Relaxed crystal structures

SrIr2Ge2 (P4/nmm), relaxed in r2SCAN:
{"group": "P4/nmm", "origin": 2, "cell": {"a": 4.275, "c": 10.283}, "sites": [["Sr", "2c", 0.25, 0.25, 0.7504], ["Ge", "2a", 0.75, 0.25, 0], ["Ir", "2c", 0.25, 0.25, 0.1256], ["Ir", "2b", 0.75, 0.25, 0.5], ["Ge", "2c", 0.25, 0.25, 0.3739]]}

SrRh2Ge2 (P4/nmm), relaxed in r2SCAN:
{"group": "P4/nmm", "origin": 2, "cell": {"a": 4.279, "c": 10.232}, "sites": [["Sr", "2c", 0.25, 0.25, 0.7514], ["Ge", "2a", 0.75, 0.25, 0], ["Rh", "2c", 0.25, 0.25, 0.1259], ["Rh", "2b", 0.75, 0.25, 0.5], ["Ge", "2c", 0.25, 0.25, 0.3766]]}

Ca2Ge2Si (I41/amd), relaxed in r2SCAN:
{"group": "I4_1/amd", "origin": 2, "cell": {"a": 4.256, "c": 49.981}, "sites": [["Ca", "8e", 0, 0.25, 0.1005], ["Ca", "8e", 0, 0.25, 0.2852], ["Si", "8e", 0, 0.25, 0.9893], ["Ge", "8e", 0, 0.25, 0.9421], ["Ge", "8e", 0, 0.25, 0.5876]]}

SrRu2Ge2 (P4/nmm), relaxed in r2SCAN:
{"group": "P4/nmm", "origin": 2, "cell": {"a": 4.36, "c": 9.89}, "sites": [["Sr", "2c", 0.25, 0.25, 0.7425], ["Ge", "2a", 0.75, 0.25, 0], ["Ru", "2c", 0.25, 0.25, 0.1215], ["Ru", "2b", 0.75, 0.25, 0.5], ["Ge", "2c", 0.25, 0.25, 0.3827]]}

CaRu2Ge2 (P4/nmm), relaxed in r2SCAN:
{"group": "P4/nmm", "origin": 2, "cell": {"a": 4.271, "c": 19.715}, "sites": [["Ca", "2c", 0.25, 0.25, 0.8714], ["Ca", "2c", 0.25, 0.25, 0.3732], ["Ge", "2a", 0.75, 0.25, 0], ["Ru", "2c", 0.25, 0.25, 0.0626], ["Ge", "2c", 0.25, 0.25, 0.1887], ["Ru", "4f", 0.75, 0.25, 0.2484], ["Ge", "2c", 0.25, 0.25, 0.6933], ["Ge", "2c", 0.25, 0.25, 0.5583], ["Ru", "2b", 0.75, 0.25, 0.5]]}

Ru2TlGe2 (I4/mmm), relaxed in r2SCAN:
{"group": "I4/mmm", "cell": {"a": 4.341, "c": 9.475}, "sites": [["Tl", "2a", 0, 0, 0], ["Ru", "4d", 0, 0.5, 0.25], ["Ge", "4e", 0, 0, 0.3686]]}
